Relaxed point defects in ZnGeO3 (Pnma)

Each is one defect in a periodic cell, named by the atoms that it adds and removes. Nearby atoms may have rearranged, and its site needn't be the most stable one. Unless it was free, the lattice is the bulk crystal's, which may come from another functional.

O in place of one Ge atom (Ge15O49Zn16, charge +1, atomic moments summing to 2.7 μB), loosely relaxed in r2SCAN:
80
Lattice="0 0 9.9839 -10.1456 0 0 -5.0728 -7.3144 4.992" pbc="T T T"
O -7.329 -1.86 1.897
O -2.226 -1.82 1.917
Ge -2.601 -3.638 2.493
Zn -5.302 -1.814 2.519
Zn -10.309 -1.727 2.457
O -4.253 -3.321 3.414
O -9.28 -3.247 3.388
O -4.016 -0.579 3.486
O -9.065 -0.49 3.453
O -1.422 -0.477 3.914
O -6.53 -0.563 4.043
O -11.85 -3.257 4.114
O -6.76 -3.3 4.119
O -10.424 -5.511 4.425
O -5.57 -5.548 4.522
Zn -7.865 -1.796 4.944
Zn -2.711 -1.708 4.933
Ge -10.098 -7.307 4.995
Zn -12.487 -5.334 4.977
Zn -7.558 -5.325 4.99
Ge -10.209 -3.608 4.997
Ge -5.143 -3.545 5.069
O -5.279 -6.792 5.277
O -9.891 -1.818 5.58
O -4.775 -1.818 5.611
O -8.391 -6.953 5.827
O -13.195 -6.922 5.887
O -3.664 -4.202 5.987
O -8.714 -4.129 5.985
O -11.258 -4.171 6.482
O -6.162 -4.129 6.55
O -5.776 -6.764 6.591
O -10.919 -6.925 6.66
O -7.281 -1.855 6.858
O -2.276 -1.863 6.883
Ge -7.656 -7.311 7.5
Zn -9.954 -5.314 7.472
Zn -4.829 -5.252 7.543
Ge -7.65 -3.597 7.52
Ge -2.57 -3.629 7.497
Ge -12.584 -7.272 7.589
Zn -5.295 -1.764 7.563
Zn -10.321 -1.696 7.59
O -7.908 -5.532 8.041
O -12.947 -5.486 8.107
O -9.312 -3.324 8.344
O -4.221 -3.267 8.383
O -8.958 -0.563 8.418
O -4.031 -0.493 8.447
O -1.499 -0.679 8.819
O -6.524 -0.541 8.996
O -11.814 -3.288 9.111
O -6.793 -3.242 9.152
O -10.438 -5.535 9.404
O -5.37 -5.484 9.429
Ge -15.165 -7.275 9.969
Ge -10.113 -7.3 9.99
Zn -7.389 -5.406 9.978
Zn -12.492 -5.339 10.047
Ge -10.158 -3.684 10.006
Ge -5.153 -3.603 10.018
Zn -2.689 -1.759 9.966
Zn -8.048 -1.481 9.965
O -9.828 -1.992 10.582
O -4.762 -1.823 10.572
O -8.44 -6.965 10.799
O -13.531 -6.896 10.832
O -8.687 -4.293 10.988
O -3.623 -4.113 10.965
O -11.248 -4.187 11.515
O -10.99 -6.907 11.604
O -5.937 -6.909 11.578
O -6.118 -4.168 11.554
Ge -12.62 -7.31 12.423
Ge -7.612 -7.283 12.426
Ge -7.663 -3.647 12.438
Zn -4.867 -5.463 12.496
Zn -9.961 -5.391 12.466
O -13.012 -5.51 13.045
O -7.9 -5.522 13.042

O in place of one Ge atom (Ge15O49Zn16, charge -1, atomic moments summing to 0.9 μB), loosely relaxed in r2SCAN:
80
Lattice="0 0 9.9839 -10.1456 0 0 -5.0728 -7.3144 4.992" pbc="T T T"
O -7.332 -1.795 1.936
O -2.222 -1.839 1.935
Zn -10.333 -1.603 2.303
Ge -2.524 -3.634 2.488
Zn -5.276 -1.886 2.495
Ge -7.639 -3.699 2.561
Ge -7.526 -0.043 2.635
O -9.233 -3.193 3.388
O -9.173 -0.447 3.418
O -4.144 -0.444 3.412
O -4.04 -3.12 3.464
O -6.654 -3.055 4.038
O -11.731 -3.292 4.11
O -1.59 -0.48 4.119
O -6.662 -0.425 4.182
O -5.442 -5.23 4.276
O -10.433 -5.501 4.43
Zn -2.749 -1.873 4.933
Zn -7.041 -6.044 4.989
Zn -12.39 -5.263 4.979
Ge -10.102 -3.63 4.995
Ge -5.132 -3.585 4.997
Zn -7.864 -1.844 5.033
Ge -0.018 -0.021 5.027
O -13.561 -6.845 5.568
O -9.866 -1.815 5.624
O -4.803 -1.813 5.594
O -8.605 -6.892 5.933
O -3.59 -4.152 5.941
O -8.564 -4.095 5.887
O -11.165 -4.152 6.527
O -11.162 -6.867 6.576
O -6.052 -4.013 6.608
O -6.103 -6.844 6.684
O -2.305 -1.897 6.863
O -7.349 -1.781 6.954
Zn -9.937 -5.452 7.422
Ge -7.628 -7.279 7.549
Zn -4.956 -5.473 7.459
Ge -7.666 -3.663 7.462
Ge -2.574 -3.673 7.476
Zn -5.321 -1.875 7.542
Ge -2.601 -0.033 7.468
Zn -10.504 -1.758 7.709
O -13.043 -5.547 8.018
O -7.975 -5.463 8.102
O -9.255 -3.238 8.348
O -4.146 -3.256 8.416
O -4.198 -0.442 8.359
O -9.082 -0.467 8.495
O -1.646 -0.523 8.928
O -11.769 -3.297 9.066
O -6.706 -3.24 9.091
O -6.631 -0.485 9.055
O -10.45 -5.513 9.392
O -5.392 -5.497 9.449
Ge -10.122 -7.311 9.999
Zn -7.375 -5.48 10.022
Zn -12.489 -5.436 10.012
Ge -10.13 -3.722 10
Ge -5.1 -3.641 9.99
Zn -7.858 -1.87 9.978
Zn -2.669 -1.798 9.982
Ge -5.081 -0.002 9.968
O -9.766 -2.043 10.528
O -4.774 -1.831 10.545
O -13.642 -6.853 10.934
O -8.535 -6.916 10.869
O -3.562 -4.12 10.943
O -8.585 -4.255 10.973
O -11.183 -4.201 11.524
O -6.022 -6.894 11.591
O -11.051 -6.834 11.567
O -6.051 -4.048 11.589
Zn -4.87 -5.459 12.412
Ge -12.582 -7.254 12.468
Zn -9.904 -5.43 12.486
O -12.993 -5.487 13.053
O -7.904 -5.508 13.096
O -14.583 -7.1 14.737

O in place of one Ge atom (Ge15O49Zn16, charge -3, atomic moments summing to 0.9 μB), loosely relaxed in r2SCAN:
80
Lattice="0 0 9.9839 -10.1456 0 0 -5.0728 -7.3144 4.992" pbc="T T T"
O -7.328 -1.812 1.88
O -2.231 -1.846 1.947
Zn -10.283 -1.779 2.459
Zn -5.296 -1.843 2.458
Ge -2.595 -0.024 2.569
O -9.238 -3.273 3.375
O -4.048 -3.083 3.458
O -9.067 -0.554 3.519
O -4.097 -0.51 3.471
O -6.709 -3.068 4.037
O -11.718 -3.275 4.075
O -1.552 -0.504 4.085
O -6.603 -0.416 4.098
O -5.406 -5.207 4.3
O -10.425 -5.519 4.451
Zn -2.786 -1.889 4.878
Zn -7.341 -5.501 4.958
Zn -12.546 -5.444 4.998
Ge -10.146 -3.657 5.004
Ge -5.132 -3.581 4.967
Zn -7.864 -1.758 4.956
Ge -10.124 -0.008 4.978
O -5.886 -6.896 5.52
O -9.875 -1.851 5.637
O -4.852 -1.822 5.61
O -8.457 -6.955 5.888
O -8.592 -4.166 5.914
O -3.581 -4.113 5.953
O -13.501 -6.785 6.076
O -11.175 -4.179 6.509
O -6.095 -4.178 6.538
O -10.922 -6.953 6.661
O -2.34 -1.89 6.782
O -5.909 -7.016 6.928
O -7.279 -1.864 6.882
Zn -4.703 -5.414 7.352
Ge -2.583 -0.043 7.422
Ge -12.585 -7.279 7.534
Zn -9.926 -5.397 7.461
Ge -7.6 -3.655 7.514
Ge -2.532 -3.629 7.48
Ge -7.56 -0.015 7.454
Zn -5.307 -1.848 7.579
Zn -10.373 -1.707 7.69
O -12.889 -5.464 8.131
O -7.916 -5.523 8.083
O -9.236 -3.287 8.333
O -9.083 -0.379 8.296
O -4.138 -3.245 8.38
O -4.17 -0.411 8.362
O -1.578 -0.622 8.762
O -11.728 -3.272 9.05
O -6.656 -3.25 9.067
O -6.626 -0.458 9.077
O -5.316 -5.514 9.342
O -10.388 -5.511 9.404
Ge -10.138 -7.313 10.002
Zn -7.323 -5.485 10.028
Ge -10.098 -3.698 9.989
Ge -5.085 -3.659 9.979
Zn -2.57 -1.753 9.982
Zn -8.299 -1.168 10.007
Ge -5.046 -0.019 9.99
Zn -12.446 -5.407 10.056
O -4.714 -1.837 10.522
O -9.924 -2.019 10.574
O -13.601 -6.86 10.863
O -8.557 -6.908 10.858
O -8.573 -4.236 10.936
O -3.527 -4.088 10.909
O -6.076 -6.826 11.452
O -11.179 -4.211 11.507
O -11.077 -6.861 11.569
O -6.003 -4.1 11.576
Ge -7.599 -3.628 12.435
Zn -9.925 -5.438 12.493
Ge -2.551 -3.668 12.467
Zn -4.858 -5.753 12.579
O -12.944 -5.463 13.041
O -7.896 -5.501 13.033

Zn in place of one O atom (Ge16O47Zn17, charge +2), loosely relaxed in r2SCAN:
80
Lattice="0 0 9.9839 -10.1456 0 0 -5.0728 -7.3144 4.992" pbc="T T T"
Ge -5.097 -0.027 0.024
O -7.308 -1.854 1.916
O -2.239 -1.828 1.93
Ge -12.657 -3.653 2.505
Ge -7.62 -3.681 2.536
Zn -10.361 -1.887 2.535
Ge -7.612 -0.046 2.481
Ge -2.559 -0.022 2.494
Zn -5.309 -1.821 2.592
O -9.154 -3.214 3.427
O -4.073 -3.169 3.407
O -9.252 -0.414 3.376
O -4.15 -0.397 3.385
O -11.639 -3.175 4.029
O -6.619 -3.206 4.088
O -6.67 -0.452 4.071
O -1.638 -0.397 4.108
O -10.445 -5.508 4.414
O -5.391 -5.488 4.462
Ge -5.034 -3.681 4.95
Zn -12.48 -5.561 5.001
Zn -7.421 -5.566 5.006
Ge -10.11 -3.68 4.984
Zn -7.795 -1.856 4.98
Zn -2.729 -1.888 4.961
Ge -0.023 -0.034 5.012
O -4.778 -1.814 5.541
O -9.818 -1.83 5.552
O -3.39 -4.063 5.781
O -13.7 -6.869 5.927
O -8.633 -6.864 5.944
O -8.502 -4.109 5.887
O -11.16 -6.866 6.533
O -6.12 -6.867 6.524
O -10.993 -4.073 6.601
O -5.92 -4.086 6.627
O -7.351 -1.824 6.922
O -2.175 -1.795 6.88
Zn -5.443 -1.28 7.322
Zn -9.922 -5.555 7.435
Ge -12.577 -3.657 7.441
Zn -4.832 -5.82 7.502
Ge -7.602 -3.678 7.47
Zn -10.315 -1.889 7.502
Ge -2.529 -0.022 7.489
Zn -4.682 -3.373 7.933
O -12.956 -5.515 8.021
O -7.893 -5.466 8.063
O -9.266 -0.396 8.366
O -9.063 -3.135 8.484
O -4.079 -0.571 8.472
O -11.667 -3.178 9.045
O -6.458 -3.182 9.008
O -6.692 -0.44 9.054
O -1.608 -0.424 9.082
O -10.444 -5.467 9.391
O -5.355 -5.464 9.444
Ge -10.151 -7.272 9.925
Zn -7.813 -1.89 9.937
Zn -7.433 -5.586 10.008
Zn -12.501 -5.481 9.954
Ge -10.113 -3.657 9.994
Zn -2.721 -1.851 9.976
Ge -0.031 -0.038 9.988
Ge -5.121 -3.706 10.261
O -4.781 -1.861 10.604
O -9.856 -1.828 10.573
O -13.667 -6.848 10.885
O -8.486 -4.076 10.87
O -3.437 -4.064 10.87
O -8.663 -6.846 10.968
O -6.084 -6.83 11.524
O -11.151 -6.86 11.561
O -11.081 -4.11 11.553
O -6.015 -4.158 11.72
Ge -12.777 -7.274 12.47
Zn -4.896 -5.607 12.546
Zn -9.944 -5.463 12.453
O -13.006 -5.467 13.044
O -7.942 -5.516 13.062

Zn in place of one O atom (Ge16O47Zn17, charge +4), loosely relaxed in r2SCAN:
80
Lattice="0 0 9.9839 -10.1456 0 0 -5.0728 -7.3144 4.992" pbc="T T T"
Ge -5.133 -0.049 0.037
Ge -0.04 -0.032 0.025
O -7.287 -1.927 1.829
O -2.242 -1.83 1.958
Ge -7.649 -0.263 2.411
Zn -10.386 -1.919 2.529
Ge -2.594 -0.048 2.509
Zn -5.258 -1.904 2.586
O -9.107 -3.159 3.411
O -9.274 -0.386 3.376
O -4.238 -0.373 3.385
O -3.986 -3.145 3.464
O -6.552 -3.094 3.981
O -11.609 -3.213 4.054
O -1.676 -0.405 4.12
O -6.824 -0.289 4.095
O -10.436 -5.545 4.395
O -5.349 -5.472 4.441
Ge -10.047 -3.718 4.922
Ge -5.057 -3.679 4.906
Zn -2.763 -1.916 4.935
Zn -7.411 -5.651 5.025
Zn -12.499 -5.549 5.035
Zn -7.793 -1.893 4.981
Ge -0.061 -0.062 5.058
O -4.847 -1.806 5.547
O -9.84 -1.834 5.57
O -8.417 -4.07 5.774
O -3.389 -3.952 5.894
O -13.761 -6.77 6.048
O -8.72 -6.849 5.999
O -6.197 -6.864 6.493
O -11.288 -6.814 6.543
O -5.973 -4.131 6.519
O -10.812 -4.144 6.581
O -7.385 -1.816 6.921
O -2.259 -1.823 6.89
Ge -7.592 -3.706 7.388
Ge -12.274 -3.583 7.358
Zn -5.477 -1.362 7.377
Zn -9.901 -5.682 7.478
Zn -10.195 -1.839 7.527
Ge -2.573 -0.022 7.517
Zn -4.922 -5.952 7.567
Zn -4.602 -3.57 7.689
O -7.887 -5.461 8.048
O -13.302 -4.829 8.204
O -9.256 -0.364 8.414
O -8.935 -3.117 8.519
O -4.083 -0.659 8.494
O -6.153 -3.142 8.866
O -11.519 -3.02 8.962
O -6.723 -0.458 9.086
O -1.647 -0.369 9.116
O -10.5 -5.436 9.398
O -5.401 -5.486 9.484
Zn -12.537 -5.541 9.93
Zn -7.79 -1.97 9.855
Ge -10.204 -7.285 9.959
Zn -7.461 -5.645 9.992
Ge -10.075 -3.655 10.001
Zn -2.693 -1.844 10.014
Ge -5.122 -3.741 10.295
O -4.782 -1.868 10.628
O -9.827 -1.802 10.59
O -8.426 -4.079 10.833
O -3.379 -3.985 10.795
O -13.749 -6.779 10.962
O -8.712 -6.839 10.994
O -11.173 -6.887 11.578
O -6.137 -6.892 11.552
O -11.032 -4.076 11.564
O -5.972 -4.191 11.758
Zn -9.966 -5.504 12.439
Ge -12.771 -7.266 12.49
Zn -4.895 -5.683 12.53
Ge -12.624 -3.677 12.492
Ge -7.611 -3.734 12.507
O -12.978 -5.454 13.064
O -7.964 -5.515 13.08

Zn in place of one O atom (Ge16O47Zn17, charge +3, atomic moments summing to 0.8 μB), loosely relaxed in r2SCAN:
80
Lattice="0 0 9.9839 -10.1456 0 0 -5.0728 -7.3144 4.992" pbc="T T T"
Ge -5.116 -0.038 0.034
O -7.317 -1.851 1.906
O -2.228 -1.834 1.946
Ge -12.65 -3.657 2.511
Ge -7.624 -3.686 2.529
Zn -10.354 -1.871 2.512
Ge -7.623 -0.06 2.469
Ge -2.563 -0.034 2.5
Zn -5.31 -1.846 2.598
O -9.164 -3.202 3.4
O -4.041 -3.154 3.447
O -9.259 -0.383 3.367
O -4.174 -0.39 3.383
O -11.658 -3.231 4.073
O -6.604 -3.159 4.05
O -6.711 -0.402 4.085
O -1.643 -0.407 4.107
O -10.433 -5.528 4.405
O -5.39 -5.473 4.463
Ge -5.055 -3.675 4.94
Zn -12.483 -5.556 4.993
Zn -7.425 -5.603 5.008
Ge -10.078 -3.695 4.955
Zn -7.793 -1.858 4.983
Zn -2.733 -1.892 4.962
Ge -0.029 -0.035 5.012
O -9.821 -1.828 5.537
O -4.797 -1.818 5.555
O -8.451 -4.086 5.838
O -13.719 -6.836 5.945
O -3.419 -4.054 5.893
O -8.661 -6.863 5.965
O -6.141 -6.868 6.515
O -11.195 -6.839 6.534
O -10.884 -4.102 6.596
O -5.929 -4.091 6.61
O -7.372 -1.813 6.924
O -2.195 -1.844 6.899
Zn -5.477 -1.277 7.335
Ge -12.418 -3.705 7.413
Ge -7.6 -3.681 7.449
Zn -4.856 -5.83 7.5
Zn -9.885 -5.614 7.451
Zn -10.273 -1.864 7.485
Ge -2.547 -0.034 7.5
Zn -4.636 -3.377 7.828
O -12.976 -5.419 8.049
O -7.881 -5.46 8.062
O -9.284 -0.372 8.369
O -9.031 -3.115 8.495
O -4.083 -0.629 8.482
O -11.658 -3.163 9.029
O -6.368 -3.151 8.965
O -6.714 -0.435 9.063
O -1.626 -0.412 9.093
O -10.437 -5.459 9.395
O -5.36 -5.451 9.442
Ge -10.166 -7.276 9.932
Zn -7.806 -1.91 9.93
Zn -7.444 -5.61 10.01
Zn -12.492 -5.499 9.982
Ge -10.1 -3.661 9.994
Zn -2.723 -1.853 9.994
Ge -0.037 -0.036 9.993
Ge -5.142 -3.715 10.275
O -4.792 -1.862 10.616
O -9.86 -1.824 10.562
O -3.427 -4.022 10.83
O -13.702 -6.817 10.909
O -8.46 -4.067 10.85
O -8.675 -6.863 10.976
O -6.113 -6.858 11.519
O -11.079 -4.109 11.548
O -11.168 -6.856 11.563
O -6.005 -4.164 11.741
Zn -9.956 -5.473 12.449
Ge -12.79 -7.267 12.477
Zn -4.919 -5.639 12.547
O -13.016 -5.456 13.044
O -7.956 -5.519 13.062

Zn in place of one O atom (Ge16O47Zn17, charge +1, atomic moments summing to 0.9 μB), loosely relaxed in r2SCAN:
80
Lattice="0 0 9.9839 -10.1456 0 0 -5.0728 -7.3144 4.992" pbc="T T T"
Ge -5.083 -0.018 0.035
O -7.309 -1.838 1.924
O -2.236 -1.824 1.927
Ge -12.632 -3.671 2.523
Ge -7.596 -3.683 2.512
Zn -10.353 -1.917 2.52
Ge -7.627 -0.044 2.492
Ge -2.568 -0.027 2.5
Zn -5.302 -1.857 2.592
O -4.033 -3.147 3.434
O -9.266 -0.443 3.374
O -4.192 -0.375 3.364
O -9.094 -3.184 3.454
O -11.602 -3.179 4.02
O -6.567 -3.19 4.057
O -6.693 -0.442 4.088
O -1.673 -0.44 4.11
O -10.397 -5.505 4.395
O -5.386 -5.49 4.433
Zn -12.445 -5.593 5.033
Zn -7.409 -5.564 5.012
Ge -10.091 -3.69 4.981
Ge -5.017 -3.695 4.958
Zn -7.806 -1.887 4.955
Zn -2.729 -1.927 4.956
Ge -0.048 -0.048 5.008
O -9.831 -1.833 5.552
O -4.773 -1.805 5.552
O -3.371 -4.076 5.728
O -13.715 -6.878 5.93
O -8.468 -4.078 5.872
O -8.632 -6.829 5.951
O -6.129 -6.858 6.517
O -11.197 -6.817 6.512
O -11.009 -4.103 6.572
O -5.904 -4.072 6.642
O -7.375 -1.807 6.903
O -2.136 -1.768 6.861
Zn -5.459 -1.301 7.341
Ge -12.576 -3.638 7.42
Zn -4.858 -5.819 7.524
Zn -9.935 -5.552 7.474
Ge -7.624 -3.663 7.493
Zn -10.312 -1.859 7.491
Ge -2.519 -0.018 7.484
O -12.985 -5.531 8.024
Zn -4.647 -3.379 7.966
O -7.909 -5.478 8.053
O -9.184 -3.206 8.412
O -9.247 -0.419 8.386
O -4.071 -0.563 8.462
O -6.647 -3.175 9.013
O -6.669 -0.433 9.046
O -11.708 -3.204 9.082
O -1.614 -0.43 9.091
O -5.409 -5.561 9.439
O -10.472 -5.475 9.42
Ge -10.157 -7.284 9.933
Zn -12.524 -5.488 9.946
Zn -7.421 -5.55 9.991
Ge -10.129 -3.655 9.989
Zn -7.808 -1.855 9.963
Zn -2.738 -1.859 9.982
Ge -0.033 -0.031 9.983
Ge -5.062 -3.681 10.186
O -9.84 -1.827 10.556
O -4.778 -1.791 10.641
O -13.691 -6.84 10.902
O -8.5 -4.08 10.871
O -8.663 -6.819 10.969
O -3.414 -4.117 10.961
O -6.073 -6.829 11.549
O -11.151 -6.863 11.565
O -11.019 -4.069 11.603
O -5.989 -4.112 11.669
Zn -9.913 -5.489 12.429
Ge -12.779 -7.274 12.468
Zn -4.869 -5.559 12.496
O -12.978 -5.484 13.081
O -7.91 -5.503 13.06

Ge in place of one O atom (Ge17O47Zn16, charge +2), loosely relaxed in r2SCAN:
80
Lattice="0 0 9.9839 -10.1456 0 0 -5.0728 -7.3144 4.992" pbc="T T T"
Ge -5.08 -0.021 0.04
O -7.339 -1.859 1.948
O -2.257 -1.807 1.913
Ge -7.622 -3.69 2.534
Ge -7.621 -0.045 2.503
Ge -2.561 -0.016 2.492
Zn -10.375 -1.905 2.557
Zn -5.332 -1.818 2.612
O -9.121 -3.213 3.438
O -4.069 -3.139 3.408
O -9.262 -0.408 3.359
O -4.157 -0.381 3.381
O -11.592 -3.167 3.977
O -6.58 -3.227 4.11
O -6.655 -0.481 4.067
O -1.613 -0.434 4.072
O -10.372 -5.522 4.362
O -5.365 -5.476 4.464
Zn -2.71 -1.88 4.907
Zn -12.421 -5.62 4.988
Zn -7.407 -5.549 5.01
Ge -10.063 -3.693 4.957
Ge -4.976 -3.681 4.956
Zn -7.759 -1.886 5.009
Ge -10.164 -0.028 5.011
O -9.778 -1.835 5.528
O -4.753 -1.826 5.559
O -3.307 -4.089 5.663
O -13.674 -6.926 5.904
O -8.62 -6.854 5.927
O -8.411 -4.064 5.896
O -11.186 -6.829 6.529
O -6.139 -6.817 6.489
O -10.96 -4.161 6.507
O -5.751 -3.989 6.829
O -2.075 -1.797 6.811
O -7.336 -1.831 6.965
Ge -12.483 -3.636 7.282
Zn -5.443 -1.284 7.332
Zn -9.916 -5.561 7.476
Zn -10.271 -1.782 7.461
Ge -2.484 -0.028 7.468
Zn -4.88 -5.861 7.563
Ge -7.665 -3.641 7.578
O -13.01 -5.49 7.997
O -7.906 -5.479 8.043
Ge -4.459 -3.345 8.043
O -9.298 -3.239 8.374
O -9.167 -0.449 8.428
O -4.002 -0.702 8.476
O -6.616 -0.434 9.019
O -11.808 -3.259 9.052
O -1.558 -0.464 9.053
O -6.913 -3.269 9.248
O -10.489 -5.49 9.4
O -5.428 -5.525 9.461
Ge -10.145 -7.265 9.93
Zn -12.56 -5.372 9.944
Zn -7.472 -5.499 9.993
Ge -10.184 -3.646 9.976
Zn -2.717 -1.824 9.987
Zn -7.865 -1.719 9.998
Ge -0.026 -0.021 9.983
Ge -5.251 -3.611 10.176
O -9.89 -1.843 10.572
O -4.846 -1.797 10.655
O -13.619 -6.859 10.857
O -8.595 -6.888 10.936
O -3.572 -4.077 10.936
O -8.673 -4.193 10.986
O -11.175 -4.119 11.513
O -11.092 -6.88 11.579
O -5.985 -6.875 11.587
O -6.075 -4.151 11.676
Zn -9.908 -5.407 12.381
Ge -12.754 -7.244 12.452
Zn -4.875 -5.502 12.498
Ge -2.542 -3.645 12.469
O -13.001 -5.473 13.047
O -7.898 -5.553 13.076

Ge in place of one O atom (Ge17O47Zn16, charge +4), loosely relaxed in r2SCAN:
80
Lattice="0 0 9.9839 -10.1456 0 0 -5.0728 -7.3144 4.992" pbc="T T T"
Ge -5.111 -0.035 0.024
O -7.301 -1.868 1.903
O -2.213 -1.828 1.958
Ge -12.642 -3.655 2.513
Ge -7.637 -3.685 2.534
Zn -10.35 -1.867 2.51
Ge -7.598 -0.078 2.465
Ge -2.547 -0.027 2.496
Zn -5.305 -1.813 2.588
O -9.183 -3.209 3.396
O -4.048 -3.145 3.416
O -9.231 -0.396 3.376
O -4.145 -0.395 3.392
O -11.686 -3.239 4.094
O -6.616 -3.166 4.067
O -6.686 -0.406 4.08
O -1.615 -0.389 4.099
O -10.447 -5.532 4.413
O -5.395 -5.466 4.482
Ge -5.034 -3.671 4.889
Zn -7.436 -5.613 4.98
Zn -12.486 -5.544 4.988
Ge -10.093 -3.692 4.951
Zn -2.726 -1.852 4.953
Zn -7.788 -1.848 4.987
Ge -10.162 -0.05 5.023
O -9.816 -1.839 5.548
O -4.796 -1.832 5.55
O -8.457 -4.095 5.824
O -13.694 -6.859 5.939
O -3.451 -4.08 5.912
O -8.645 -6.878 5.958
O -11.164 -6.875 6.542
O -6.122 -6.844 6.522
O -10.887 -4.11 6.591
O -5.939 -4.06 6.638
O -2.224 -1.866 6.9
O -7.337 -1.827 6.935
Zn -5.449 -1.191 7.3
Zn -9.888 -5.623 7.438
Ge -12.431 -3.714 7.389
Ge -7.693 -3.681 7.439
Zn -4.791 -5.897 7.529
Zn -10.318 -1.841 7.496
Ge -2.548 -0.03 7.494
Ge -4.796 -3.357 7.85
O -12.96 -5.419 8.038
O -7.887 -5.449 8.058
O -9.282 -0.368 8.374
O -9.062 -3.089 8.498
O -4.081 -0.586 8.478
O -11.696 -3.168 9.012
O -6.355 -3.198 8.972
O -6.7 -0.46 9.049
O -1.621 -0.404 9.087
O -10.435 -5.449 9.381
O -5.335 -5.433 9.451
Ge -10.152 -7.248 9.914
Zn -7.831 -1.893 9.932
Zn -7.441 -5.598 10.009
Zn -12.493 -5.506 9.977
Ge -10.122 -3.659 9.994
Zn -2.702 -1.837 10.014
Ge -0.032 -0.035 9.999
Ge -5.12 -3.73 10.353
O -4.773 -1.884 10.596
O -9.876 -1.825 10.557
O -8.463 -4.053 10.84
O -3.41 -4.034 10.843
O -13.688 -6.836 10.905
O -8.66 -6.875 10.958
O -6.104 -6.872 11.521
O -11.079 -4.106 11.549
O -11.167 -6.831 11.55
O -6.022 -4.202 11.77
Ge -12.791 -7.259 12.483
Zn -9.953 -5.452 12.463
Zn -4.914 -5.667 12.569
O -13.019 -5.457 13.047
O -7.966 -5.519 13.047

Ge in place of one O atom (Ge17O47Zn16, charge +6), loosely relaxed in r2SCAN:
80
Lattice="0 0 9.9839 -10.1456 0 0 -5.0728 -7.3144 4.992" pbc="T T T"
O -7.212 -1.968 1.757
O -2.239 -1.805 1.964
Ge -7.629 -0.304 2.105
Zn -5.183 -1.942 2.44
Zn -10.386 -1.921 2.532
Ge -12.618 -3.655 2.562
O -9.183 -0.427 3.127
O -4.193 -0.437 3.426
O -4.009 -3.18 3.466
O -9.074 -3.1 3.506
O -6.511 -3.055 3.914
O -6.962 -0.046 3.97
O -11.667 -3.193 4.098
O -1.583 -0.442 4.099
O -10.491 -5.509 4.401
O -5.387 -5.442 4.402
Zn -2.993 -1.842 4.712
Ge -5.082 -3.643 4.937
Zn -12.486 -5.433 4.974
Ge -10.123 -3.785 4.973
Zn -7.821 -2.153 5.034
Zn -7.403 -5.568 5.052
O -4.889 -1.755 5.529
Ge -0.685 -0.607 5.596
O -9.847 -2.051 5.735
O -13.727 -6.693 5.902
O -8.508 -4.125 5.909
O -8.7 -6.795 5.979
O -3.486 -4.062 5.971
O -11.174 -6.888 6.525
O -6.137 -6.83 6.467
O -5.988 -4 6.504
O -11.114 -4.168 6.605
O -2.137 -1.596 6.673
O -7.34 -1.797 6.909
Zn -4.865 -5.465 7.115
Ge -2.421 -3.328 7.317
Ge -7.647 -7.304 7.439
Zn -9.933 -5.578 7.428
Ge -7.519 -3.747 7.471
Zn -5.289 -1.914 7.484
Ge -7.641 -0.045 7.557
Zn -10.191 -1.998 7.752
O -7.782 -5.523 8.111
O -9.307 -0.367 8.349
O -4.299 -0.344 8.315
O -3.814 -2.981 8.403
O -8.919 -3.19 8.525
O -6.391 -3.265 8.923
O -11.51 -3.116 8.973
O -1.688 -0.411 9.048
O -4.69 -5.325 9.051
O -6.744 -0.445 9.115
Ge -13.693 -6.643 9.382
O -10.357 -5.415 9.368
Zn -7.678 -2.042 9.81
Ge -4.905 -3.607 9.927
Ge -10.197 -7.265 9.985
Zn -7.467 -5.545 10.039
Ge -9.963 -3.577 10.018
Zn -2.661 -1.858 9.983
Ge -5.108 -0.026 9.969
Zn -12.025 -5.066 10.276
O -4.702 -1.812 10.514
O -9.792 -1.761 10.566
O -8.439 -4.066 10.892
O -3.332 -4.052 10.878
O -14.111 -7.059 11.009
O -8.771 -6.749 11.002
O -11.408 -6.721 11.365
O -6.339 -6.564 11.543
O -5.876 -4.096 11.475
O -10.965 -4.017 11.612
Zn -9.986 -5.585 12.456
Zn -4.863 -5.464 12.467
Ge -7.553 -3.708 12.471
Ge -7.766 -7.194 12.565
O -12.996 -5.488 13.001
O -7.96 -5.405 13.136
Ge -5.132 -7.313 14.932
